Relaxed structures from a DFT study of these cases:
- dicarbonyl(methylcyclopentadienyl)(nitrosyl)molybdenum adsorbed on β-Si3N4(0001) with 6.0 OH and 6.0 NH per nm²
- the reaction O-H* + Mo(MeCp)(CO)2(NO) → O-Mo(CO)2(NO)* + MeCpH (Mo(MeCp)(CO)2(NO) = dicarbonyl(methylcyclopentadienyl)(nitrosyl)molybdenum) on β-Si3N4(0001) with 6.0 OH and 6.0 NH per nm²
- the reaction Mo(MeCp)(CO)2(NO) → Mo(MeCp)(CO)(NO)* + CO (Mo(MeCp)(CO)2(NO) = dicarbonyl(methylcyclopentadienyl)(nitrosyl)molybdenum) on β-Si3N4(0001) with 6.0 OH and 6.0 NH per nm²

They can include metastable forms and reference structures, such as a clean host or a free molecule. Learned potentials proposed many of the starting structures, and made any amorphous part.

A slab (C8H43MoN61O12Si45), relaxed in r2SCAN+rVV10 with the first 60 atoms held:
170
Lattice="13.1581 0 0 -6.5791 11.3953 0 0 0 30" pbc="T T F"
H 10.907 0.976 6
H 6.859 1.361 6
H 1.971 1.461 6
H 4.328 4.775 6
H 0.28 5.159 6
H 8.55 5.26 6
H -2.251 8.573 6
H 6.859 8.958 6
H 1.971 9.058 6
H 4.546 1.866 6.36
H -0.657 2.727 6.36
H 9.268 3.005 6.359
H -2.033 5.664 6.36
H 5.922 6.525 6.36
H 2.69 6.803 6.359
H 4.546 9.463 6.36
H -0.657 10.323 6.36
H -3.89 10.602 6.359
N 8.772 0 7.197
Si 10.487 0.212 7.197
Si 7.731 1.378 7.197
Si 1.52 2.207 7.197
N -0.203 2.392 7.197
N 4.609 2.426 7.197
N 8.752 2.779 7.197
N 2.193 3.798 7.197
Si 3.908 4.011 7.197
Si 1.152 5.177 7.197
Si 8.099 6.006 7.197
N -1.97 6.225 7.197
N 6.376 6.19 7.197
N 2.173 6.577 7.197
N -4.386 7.597 7.197
Si -2.672 7.809 7.197
Si 7.731 8.975 7.197
Si 1.52 9.804 7.197
N -0.203 9.989 7.197
N 4.609 10.023 7.197
N -4.406 10.375 7.197
N 4.386 0 8.649
N 10.985 1.02 8.649
N 1.97 1.372 8.649
N 6.782 1.406 8.649
Si 5.059 1.591 8.649
Si -1.152 2.42 8.649
Si 9.251 3.586 8.649
N -2.193 3.798 8.649
N 4.406 4.818 8.649
N 0.203 5.205 8.649
N 8.549 5.171 8.649
Si -1.52 5.39 8.649
Si 5.427 6.218 8.649
Si 2.672 7.384 8.649
N 4.386 7.597 8.649
N -2.173 8.617 8.649
N 1.97 8.969 8.649
N 6.782 9.003 8.649
Si 5.059 9.188 8.649
Si -1.152 10.017 8.649
Si -3.908 11.183 8.649
N 8.77 -0.001 10.113
Si 10.489 0.199 10.098
Si 7.738 1.39 10.098
Si 1.505 2.21 10.097
N -0.221 2.392 10.099
N 4.615 2.41 10.1
N 8.763 2.791 10.098
N 2.193 3.8 10.117
Si 3.913 3.997 10.099
Si 1.162 5.19 10.098
Si 8.084 6.008 10.097
N -1.967 6.205 10.099
N 6.358 6.198 10.1
N 2.189 6.59 10.1
N -4.386 7.597 10.123
Si -2.664 7.794 10.097
Si 7.741 8.989 10.098
Si 1.503 9.806 10.097
N -0.222 9.994 10.101
N 4.616 10.006 10.103
N -4.393 10.389 10.102
N 1.955 1.383 11.544
N 6.798 1.43 11.549
N 4.417 4.795 11.549
N 0.221 5.229 11.548
N 8.524 5.173 11.548
N -2.16 8.589 11.549
N 1.939 8.973 11.55
N 10.984 0.996 11.55
Si 5.077 1.59 11.567
Si -1.161 2.396 11.567
Si 9.248 3.601 11.56
Si -1.498 5.375 11.557
Si 5.412 6.206 11.562
Si 2.663 7.404 11.565
N 6.803 9.024 11.553
Si 5.082 9.19 11.57
Si -1.166 10.006 11.565
Si -3.913 11.206 11.565
N 4.386 0.001 11.659
N 10.967 3.791 11.656
N 4.386 7.602 11.67
N -0.153 2.401 12.948
Si 10.466 0.226 13.018
Si 7.731 1.363 13.014
Si 1.54 2.227 13.009
N 4.572 2.446 12.973
N 8.759 2.738 12.969
Si 3.894 4.02 13.019
Si 1.146 5.157 13.019
Si 8.116 6.012 13.011
N -2.013 6.228 12.961
N 6.414 6.219 12.967
N 2.172 6.537 12.971
Si -2.679 7.806 13.008
Si 7.74 8.956 13.016
Si 1.529 9.817 13.014
N -0.177 10.016 12.978
N 4.583 10.051 12.984
N -4.398 10.332 12.972
N 8.767 -0.001 13.118
N 2.197 3.808 13.141
N -4.379 7.592 13.155
H 4.127 1.823 13.65
H 9.526 2.653 13.636
H -2.478 5.604 13.621
H 2.945 6.436 13.628
H 6.111 6.937 13.624
H 4.105 9.43 13.638
H -3.635 10.27 13.647
H -0.484 10.73 13.642
H -0.534 2.96 13.706
H 5.273 5.201 14.236
H -0.562 5.766 14.231
H 1.877 8.035 14.228
H -1.311 9.026 14.198
H 1.892 0.47 14.269
O 10.846 1.1 14.342
O 6.782 1.316 14.335
O 2.078 1.42 14.317
H 6.032 1.928 14.3
H 8.445 4.24 14.256
O 4.354 4.897 14.318
O 0.172 5.138 14.328
O 8.633 5.19 14.326
O -2.198 8.643 14.321
O 6.75 8.894 14.318
O 2.059 8.986 14.317
H 6.035 9.549 14.25
H 11.759 1.077 14.649
O -2.203 11.359 15.432
H -4.111 7.493 15.911
O -0.092 0.171 16.056
N -2.999 10.94 16.194
C -5.73 11.104 16.545
H -1.44 7.938 16.595
C -4.225 7.87 16.917
H 6.734 8.16 17.073
Mo -4.182 10.208 17.357
C 7.707 8.22 17.536
C -1.723 7.782 17.635
C -3.166 8.098 17.847
H -1.531 6.734 17.88
H -1.084 8.395 18.27
C 2.589 0.322 18.628
C 7.988 8.676 18.851
C -3.755 8.607 19.036
O 2.716 1.167 19.395
H 7.265 9.003 19.582
H -3.22 8.868 19.937

A slab (C7H43MoN61O11Si45), relaxed in r2SCAN+rVV10 with the first 60 atoms held:
168
Lattice="13.1581 0 0 -6.5791 11.3953 0 0 0 30" pbc="T T F"
H 10.907 0.976 6
H 6.859 1.361 6
H 1.971 1.461 6
H 4.328 4.775 6
H 0.28 5.159 6
H 8.55 5.26 6
H -2.251 8.573 6
H 6.859 8.958 6
H 1.971 9.058 6
H 4.546 1.866 6.36
H -0.657 2.727 6.36
H 9.268 3.005 6.359
H -2.033 5.664 6.36
H 5.922 6.525 6.36
H 2.69 6.803 6.359
H 4.546 9.463 6.36
H -0.657 10.323 6.36
H -3.89 10.602 6.359
N 8.772 0 7.197
Si 10.487 0.212 7.197
Si 7.731 1.378 7.197
Si 1.52 2.207 7.197
N -0.203 2.392 7.197
N 4.609 2.426 7.197
N 8.752 2.779 7.197
N 2.193 3.798 7.197
Si 3.908 4.011 7.197
Si 1.152 5.177 7.197
Si 8.099 6.006 7.197
N -1.97 6.225 7.197
N 6.376 6.19 7.197
N 2.173 6.577 7.197
N -4.386 7.597 7.197
Si -2.672 7.809 7.197
Si 7.731 8.975 7.197
Si 1.52 9.804 7.197
N -0.203 9.989 7.197
N 4.609 10.023 7.197
N -4.406 10.375 7.197
N 4.386 0 8.649
N 10.985 1.02 8.649
N 1.97 1.372 8.649
N 6.782 1.406 8.649
Si 5.059 1.591 8.649
Si -1.152 2.42 8.649
Si 9.251 3.586 8.649
N -2.193 3.798 8.649
N 4.406 4.818 8.649
N 0.203 5.205 8.649
N 8.549 5.171 8.649
Si -1.52 5.39 8.649
Si 5.427 6.218 8.649
Si 2.672 7.384 8.649
N 4.386 7.597 8.649
N -2.173 8.617 8.649
N 1.97 8.969 8.649
N 6.782 9.003 8.649
Si 5.059 9.188 8.649
Si -1.152 10.017 8.649
Si -3.908 11.183 8.649
N 8.774 0.001 10.114
Si 10.493 0.199 10.097
Si 7.742 1.391 10.096
Si 1.505 2.209 10.096
N -0.22 2.391 10.099
N 4.616 2.409 10.099
N 8.764 2.794 10.103
N 2.198 3.795 10.11
Si 3.916 3.997 10.098
Si 1.162 5.18 10.098
Si 8.081 6.005 10.102
N -1.963 6.211 10.102
N 6.357 6.199 10.1
N 2.178 6.59 10.102
N 8.77 7.596 10.125
Si -2.669 7.797 10.091
Si 7.737 8.987 10.098
Si 1.51 9.806 10.103
N -0.218 9.996 10.101
N 4.611 10.004 10.1
N -4.394 10.387 10.098
N 10.996 0.992 11.549
N 1.943 1.372 11.545
N 6.8 1.421 11.545
N 4.423 4.793 11.546
N 0.22 5.177 11.544
N -2.189 8.62 11.535
N 6.793 9.025 11.55
Si 5.081 1.596 11.565
Si -1.162 2.403 11.564
Si 9.25 3.608 11.568
N 8.525 5.177 11.555
Si -1.493 5.383 11.564
Si 5.41 6.207 11.564
Si 2.648 7.395 11.576
N 1.936 8.974 11.56
Si 5.068 9.179 11.564
Si -1.168 10.014 11.553
Si -3.914 11.203 11.558
N 4.386 0.008 11.666
N -2.19 3.795 11.658
N 4.374 7.595 11.665
N -1.992 6.28 12.925
Si 10.46 0.216 13.01
Si 7.735 1.36 13.009
Si 1.542 2.213 13.013
N -0.164 2.407 12.972
N 4.582 2.452 12.971
N 8.755 2.737 12.973
Si 3.895 4.028 13.015
Si 1.146 5.138 13.01
Si 8.122 6.01 13.028
N 6.419 6.229 12.958
N 2.142 6.518 12.955
Si -2.7 7.805 12.976
Si 7.724 8.96 13.012
Si 1.531 9.796 13.037
N -0.193 10.004 13
N 4.566 10.037 12.975
N -4.406 10.332 12.963
N 2.206 3.785 13.118
N 2.183 11.388 13.114
N -4.388 7.604 13.17
H 4.121 1.833 13.638
H 9.521 2.651 13.641
H -0.477 3.103 13.649
H 6.094 6.914 13.638
H 4.099 9.416 13.636
H -3.643 10.263 13.634
H -0.438 10.796 13.604
H 2.803 6.588 13.723
H -1.875 5.783 13.801
H -1.282 9.154 13.942
H 11.83 1.388 14.246
O -2.152 8.74 14.236
H 6.014 9.559 14.243
H 1.852 0.439 14.253
O 10.911 1.084 14.317
O 6.755 1.292 14.312
O 2.063 1.383 14.321
H 6.035 1.941 14.274
H 8.408 4.231 14.258
O 4.347 4.88 14.329
O 0.129 5.058 14.287
H 5.268 5.174 14.28
O 6.756 8.937 14.329
O 8.577 5.182 14.354
O 2.105 9.042 14.353
H 1.681 8.267 14.756
H 0.388 5.642 15.027
O 0.9 7.051 15.997
H 8.295 7.909 15.986
N -0.189 7.591 16.138
Mo -1.784 8.315 16.397
H 9.708 5.715 16.556
C -4.124 7.822 16.769
C -1.05 10.095 16.769
C -3.356 6.667 17.053
O -0.639 11.097 17.177
C -3.734 8.858 17.646
H -4.151 9.854 17.68
C -2.467 7.006 18.123
C -2.689 8.364 18.507
H -1.755 6.34 18.588
H -2.027 10.134 19.523
C -2.12 9.062 19.697
H -1.132 8.674 19.943
H -2.766 8.917 20.567

A slab (C7H43MoN61O11Si45), relaxed in r2SCAN+rVV10 with the first 60 atoms held:
168
Lattice="13.1581 0 0 -6.5791 11.3953 0 0 0 30" pbc="T T F"
H 10.907 0.976 6
H 6.859 1.361 6
H 1.971 1.461 6
H 4.328 4.775 6
H 0.28 5.159 6
H 8.55 5.26 6
H -2.251 8.573 6
H 6.859 8.958 6
H 1.971 9.058 6
H 4.546 1.866 6.36
H -0.657 2.727 6.36
H 9.268 3.005 6.359
H -2.033 5.664 6.36
H 5.922 6.525 6.36
H 2.69 6.803 6.359
H 4.546 9.463 6.36
H -0.657 10.323 6.36
H -3.89 10.602 6.359
N 8.772 0 7.197
Si 10.487 0.212 7.197
Si 7.731 1.378 7.197
Si 1.52 2.207 7.197
N -0.203 2.392 7.197
N 4.609 2.426 7.197
N 8.752 2.779 7.197
N 2.193 3.798 7.197
Si 3.908 4.011 7.197
Si 1.152 5.177 7.197
Si 8.099 6.006 7.197
N -1.97 6.225 7.197
N 6.376 6.19 7.197
N 2.173 6.577 7.197
N -4.386 7.597 7.197
Si -2.672 7.809 7.197
Si 7.731 8.975 7.197
Si 1.52 9.804 7.197
N -0.203 9.989 7.197
N 4.609 10.023 7.197
N -4.406 10.375 7.197
N 4.386 0 8.649
N 10.985 1.02 8.649
N 1.97 1.372 8.649
N 6.782 1.406 8.649
Si 5.059 1.591 8.649
Si -1.152 2.42 8.649
Si 9.251 3.586 8.649
N -2.193 3.798 8.649
N 4.406 4.818 8.649
N 0.203 5.205 8.649
N 8.549 5.171 8.649
Si -1.52 5.39 8.649
Si 5.427 6.218 8.649
Si 2.672 7.384 8.649
N 4.386 7.597 8.649
N -2.173 8.617 8.649
N 1.97 8.969 8.649
N 6.782 9.003 8.649
Si 5.059 9.188 8.649
Si -1.152 10.017 8.649
Si -3.908 11.183 8.649
N 8.774 0.001 10.114
Si 10.493 0.199 10.097
Si 7.742 1.392 10.096
Si 1.505 2.209 10.097
N -0.22 2.391 10.099
N 4.615 2.409 10.099
N 8.764 2.795 10.102
N 2.198 3.794 10.111
Si 3.915 3.997 10.098
Si 1.162 5.18 10.098
Si 8.081 6.005 10.102
N -1.963 6.211 10.102
N 6.357 6.2 10.1
N 2.178 6.59 10.102
N 8.77 7.596 10.127
Si -2.669 7.797 10.092
Si 7.737 8.987 10.098
Si 1.511 9.806 10.103
N -0.218 9.996 10.101
N 4.611 10.004 10.1
N -4.394 10.386 10.098
N 10.996 0.991 11.549
N 1.942 1.371 11.546
N 6.8 1.422 11.545
N 4.423 4.792 11.546
N 0.221 5.177 11.544
N -2.189 8.619 11.537
N 6.794 9.026 11.549
Si 5.081 1.597 11.564
Si -1.162 2.403 11.564
Si 9.25 3.609 11.568
N 8.524 5.178 11.556
Si -1.493 5.384 11.564
Si 5.41 6.207 11.564
Si 2.648 7.395 11.576
N 1.937 8.974 11.56
Si 5.068 9.179 11.563
Si -1.169 10.014 11.552
Si -3.914 11.203 11.557
N 4.387 0.008 11.665
N -2.19 3.795 11.658
N 4.374 7.595 11.664
N -1.993 6.278 12.926
Si 10.46 0.216 13.01
Si 7.735 1.36 13.008
Si 1.542 2.212 13.014
N -0.165 2.409 12.972
N 4.581 2.451 12.971
N 8.757 2.736 12.972
Si 3.895 4.027 13.015
Si 1.146 5.138 13.011
Si 8.122 6.01 13.029
N 6.419 6.232 12.958
N 2.142 6.517 12.954
Si -2.699 7.804 12.98
Si 7.723 8.96 13.012
Si 1.531 9.796 13.038
N -0.193 10.006 12.999
N 4.564 10.035 12.974
N -4.402 10.331 12.964
N 2.205 3.784 13.119
N 2.183 11.388 13.113
N -4.388 7.604 13.178
H 4.122 1.832 13.638
H 9.524 2.648 13.639
H -0.478 3.105 13.649
H 6.092 6.914 13.64
H 4.094 9.415 13.633
H -3.634 10.255 13.628
H -0.437 10.797 13.603
H 2.798 6.593 13.726
H -1.883 5.778 13.801
H -1.274 9.155 13.931
H 1.86 0.429 14.23
H 11.83 1.389 14.245
H 8.411 4.22 14.242
O -2.144 8.743 14.234
H 6.001 9.566 14.217
O 10.912 1.083 14.317
O 6.755 1.293 14.31
O 2.059 1.375 14.319
H 6.036 1.943 14.274
O 4.347 4.878 14.33
O 0.132 5.06 14.289
H 5.269 5.171 14.284
O 8.574 5.172 14.349
O 6.747 8.95 14.323
O 2.104 9.041 14.352
H 1.671 8.274 14.765
H 0.375 5.667 15.018
O 0.876 7.067 15.979
H 8.248 8.476 16.082
N -0.205 7.616 16.153
H 9.372 6.064 16.397
Mo -1.778 8.387 16.405
C -0.992 10.161 16.713
C -4.163 8.223 16.822
C -3.545 6.947 16.968
H -4.539 10.955 17.125
O -0.557 11.166 17.085
C -3.636 9.118 17.774
C -2.607 7.062 18.038
C -4.074 10.526 18.013
H -3.241 11.165 18.304
H -1.981 6.269 18.419
C -2.642 8.403 18.528
H -4.812 10.555 18.819
H -2.09 8.796 19.368

A slab (C2H35MoN61O12Si45), relaxed in r2SCAN+rVV10 with the first 60 atoms held:
156
Lattice="13.1581 0 0 -6.5791 11.3953 0 0 0 30" pbc="T T F"
H 10.907 0.976 6
H 6.859 1.361 6
H 1.971 1.461 6
H 4.328 4.775 6
H 0.28 5.159 6
H 8.55 5.26 6
H -2.251 8.573 6
H 6.859 8.958 6
H 1.971 9.058 6
H 4.546 1.866 6.36
H -0.657 2.727 6.36
H 9.269 3.005 6.359
H -2.033 5.664 6.36
H 5.922 6.525 6.36
H 2.689 6.803 6.359
H 4.546 9.463 6.36
H -0.657 10.323 6.36
H -3.89 10.602 6.359
N 8.772 0 7.197
Si 10.487 0.212 7.197
Si 7.731 1.379 7.197
Si 1.52 2.207 7.197
N -0.203 2.392 7.197
N 4.609 2.426 7.197
N 8.752 2.779 7.197
N 2.193 3.798 7.197
Si 3.908 4.011 7.197
Si 1.152 5.177 7.197
Si 8.099 6.006 7.197
N -1.97 6.225 7.197
N 6.376 6.191 7.197
N 2.173 6.577 7.197
N -4.386 7.597 7.197
Si -2.672 7.809 7.197
Si 7.731 8.975 7.197
Si 1.52 9.804 7.197
N -0.203 9.989 7.197
N 4.609 10.023 7.197
N -4.406 10.375 7.197
N 4.386 0 8.649
N 10.985 1.02 8.649
N 1.97 1.372 8.649
N 6.783 1.406 8.649
Si 5.059 1.591 8.649
Si -1.152 2.42 8.649
Si 9.251 3.586 8.649
N -2.193 3.799 8.649
N 4.406 4.818 8.649
N 0.203 5.205 8.649
N 8.549 5.171 8.649
Si -1.52 5.389 8.649
Si 5.427 6.218 8.649
Si 2.672 7.384 8.649
N 4.386 7.597 8.649
N -2.173 8.617 8.649
N 1.97 8.969 8.649
N 6.782 9.003 8.649
Si 5.059 9.188 8.649
Si -1.152 10.017 8.649
Si -3.908 11.183 8.649
N 8.772 0.001 10.118
Si 10.492 0.199 10.097
Si 7.738 1.391 10.098
Si 1.504 2.205 10.106
N -0.221 2.396 10.097
N 4.612 2.405 10.101
N 8.761 2.792 10.097
N 2.193 3.794 10.115
Si 3.913 3.995 10.097
Si 1.163 5.186 10.096
Si 8.083 6.009 10.098
N -1.971 6.207 10.095
N 6.358 6.2 10.1
N 2.188 6.589 10.099
N -4.388 7.6 10.122
Si -2.667 7.795 10.096
Si 7.743 8.995 10.096
Si 1.505 9.807 10.097
N -0.221 9.993 10.101
N 4.612 10.005 10.098
N -4.386 10.392 10.112
N 11.001 0.988 11.548
N 6.799 1.43 11.549
N 4.419 4.791 11.547
N 0.216 5.232 11.54
N 8.518 5.176 11.549
Si -1.501 5.373 11.549
N 1.945 8.977 11.548
N 1.923 1.371 11.568
Si 5.079 1.588 11.568
Si -1.166 2.405 11.559
Si 9.242 3.606 11.559
N 10.96 3.793 11.641
Si 5.413 6.2 11.563
Si 2.663 7.405 11.563
N -2.161 8.584 11.552
N 6.804 9.045 11.551
Si 5.075 9.182 11.558
Si -1.162 10 11.565
Si -3.916 11.217 11.581
N 4.387 7.596 11.66
N -2.192 11.393 11.667
Si 10.471 0.224 13.017
Si 7.734 1.364 13.016
N -0.186 2.442 12.968
N 4.557 2.444 12.97
N 8.765 2.734 12.963
Si 3.876 4.02 13.011
Si 1.147 5.163 13.008
Si 8.114 6.011 13.02
N -2.019 6.21 12.957
N 6.414 6.224 12.966
N 2.168 6.543 12.968
Si -2.674 7.782 13.008
Si 7.737 8.947 13.011
Si 1.537 9.818 13.017
N -0.166 10.015 12.972
N 4.556 10.03 12.971
N -4.335 10.31 13.022
N 8.775 0.002 13.139
Si 1.519 2.217 13.052
N 2.183 3.81 13.105
N -4.38 7.594 13.153
H -3.442 10.038 13.452
H 4.091 1.824 13.634
H 9.53 2.649 13.631
H -0.489 3.167 13.618
H -2.469 5.589 13.628
H 2.933 6.448 13.636
H 4.046 9.413 13.606
H 6.089 6.906 13.65
H -0.475 10.708 13.655
H 5.923 9.552 14.064
H 11.849 1.436 14.203
H -1.27 8.951 14.234
O 10.947 1.087 14.314
O 6.764 1.335 14.319
O 1.975 1.417 14.341
H 6.031 1.968 14.264
H 8.439 4.239 14.271
O 4.322 4.889 14.319
O 0.177 5.115 14.319
H 5.251 5.161 14.295
O 8.637 5.187 14.325
H -0.539 5.766 14.285
H 1.872 8.047 14.265
O -2.183 8.628 14.308
O 2.075 8.994 14.317
O 6.709 9.004 14.276
Mo -4.349 11.129 15.392
C -2.494 11.077 15.876
N -4.417 9.477 16.146
O -1.381 10.992 16.175
O -4.482 8.401 16.587
C 1.935 0.504 17.174
O 1.775 0.935 18.225

A slab (C7H43MoN61O11Si45), relaxed in r2SCAN+rVV10 with the first 60 atoms held:
168
Lattice="13.1581 0 0 -6.5791 11.3953 0 0 0 30" pbc="T T F"
H 10.907 0.976 6
H 6.859 1.361 6
H 1.971 1.461 6
H 4.328 4.775 6
H 0.28 5.159 6
H 8.55 5.26 6
H -2.251 8.573 6
H 6.859 8.958 6
H 1.971 9.058 6
H 4.546 1.866 6.36
H -0.657 2.727 6.36
H 9.269 3.005 6.359
H -2.033 5.664 6.36
H 5.922 6.525 6.36
H 2.689 6.803 6.359
H 4.546 9.463 6.36
H -0.657 10.323 6.36
H -3.89 10.602 6.359
N 8.772 0 7.197
Si 10.487 0.212 7.197
Si 7.731 1.379 7.197
Si 1.52 2.207 7.197
N -0.203 2.392 7.197
N 4.609 2.426 7.197
N 8.752 2.779 7.197
N 2.193 3.798 7.197
Si 3.908 4.011 7.197
Si 1.152 5.177 7.197
Si 8.099 6.006 7.197
N -1.97 6.225 7.197
N 6.376 6.191 7.197
N 2.173 6.577 7.197
N -4.386 7.597 7.197
Si -2.672 7.809 7.197
Si 7.731 8.975 7.197
Si 1.52 9.804 7.197
N -0.203 9.989 7.197
N 4.609 10.023 7.197
N -4.406 10.375 7.197
N 4.386 0 8.649
N 10.985 1.02 8.649
N 1.97 1.372 8.649
N 6.783 1.406 8.649
Si 5.059 1.591 8.649
Si -1.152 2.42 8.649
Si 9.251 3.586 8.649
N -2.193 3.799 8.649
N 4.406 4.818 8.649
N 0.203 5.205 8.649
N 8.549 5.171 8.649
Si -1.52 5.389 8.649
Si 5.427 6.218 8.649
Si 2.672 7.384 8.649
N 4.386 7.597 8.649
N -2.173 8.617 8.649
N 1.97 8.969 8.649
N 6.782 9.003 8.649
Si 5.059 9.188 8.649
Si -1.152 10.017 8.649
Si -3.908 11.183 8.649
Si 10.494 0.195 10.097
Si 7.742 1.388 10.101
Si 1.5 2.207 10.093
N -0.224 2.397 10.1
N 4.617 2.415 10.101
N 8.762 2.794 10.104
N 2.186 3.794 10.118
Si 3.906 4.001 10.099
Si 1.158 5.189 10.098
Si 8.087 6.009 10.097
N -1.963 6.21 10.099
N 6.359 6.192 10.1
N 2.181 6.589 10.098
N -4.386 7.601 10.12
Si -2.665 7.797 10.098
Si 7.738 8.989 10.1
Si 1.508 9.805 10.097
N -0.217 9.995 10.097
N 4.616 10.003 10.101
N -4.386 10.385 10.098
N 2.196 11.394 10.113
N 10.999 0.991 11.548
N 1.931 1.362 11.545
N 4.371 4.817 11.547
N 0.216 5.224 11.548
N 8.555 5.195 11.544
N -2.16 8.599 11.548
N 1.941 8.968 11.548
N 6.806 1.415 11.554
Si 5.089 1.603 11.569
Si -1.173 2.406 11.56
Si 9.236 3.611 11.569
Si -1.505 5.385 11.562
Si 5.414 6.197 11.566
Si 2.666 7.398 11.562
N 6.803 9.042 11.556
Si 5.078 9.177 11.566
Si -1.157 10.009 11.559
Si -3.895 11.2 11.551
N 4.396 0.009 11.657
N 10.96 3.797 11.666
N 4.383 7.595 11.656
N 4.573 2.478 12.941
N 6.44 6.202 12.922
Si 10.471 0.218 13.013
Si 7.726 1.361 13.029
Si 1.524 2.226 12.987
N -0.177 2.425 12.968
N 8.74 2.747 12.983
Si 3.888 4.031 13.016
Si 1.143 5.156 13.017
Si 8.12 6.03 13.011
N -2.009 6.245 12.97
N 2.173 6.527 12.97
Si -2.678 7.821 13.014
Si 7.726 8.958 13.027
Si 1.54 9.817 13.01
N -0.166 10.019 12.972
N 4.57 10.035 12.975
N -4.376 10.344 12.984
N 8.778 -0.001 13.116
N 2.178 3.788 13.142
N -4.374 7.615 13.151
H 9.509 2.663 13.647
H -0.473 3.153 13.619
H -2.479 5.627 13.631
H 4.091 9.414 13.629
H -3.565 10.176 13.584
H -0.464 10.744 13.627
H 2.926 6.462 13.653
H 4.422 1.891 13.757
H 5.959 6.424 13.786
H 1.931 0.295 13.952
H 11.842 1.411 14.23
H -1.291 9.026 14.191
H 5.995 9.578 14.191
O 10.93 1.087 14.318
O 6.78 1.228 14.341
O 1.962 1.254 14.258
H 8.421 4.274 14.278
O 4.332 4.951 14.29
O 0.161 5.107 14.317
O 8.645 5.216 14.327
H -0.559 5.755 14.26
H 1.853 8.049 14.27
O -2.202 8.698 14.31
O 2.062 8.994 14.321
O 6.768 9.005 14.341
H 6.369 1.985 14.797
H 4.811 4.478 14.993
O 5.396 2.97 15.949
N 4.323 2.378 16.004
H -5.365 10.2 16.118
Mo 2.795 1.524 16.296
H -2.722 9.996 16.456
C 1.876 3.21 16.692
C -4.777 10.768 16.827
C -3.373 10.679 16.981
O 1.406 4.176 17.12
C 1.305 0.349 17.718
H 0.269 0.632 17.835
C 3.579 0.233 17.986
H 4.581 0.405 18.351
C 2.408 0.901 18.462
H 1.511 2.544 19.51
C 2.313 1.816 19.636
H 3.245 2.362 19.783
H 2.109 1.246 20.547
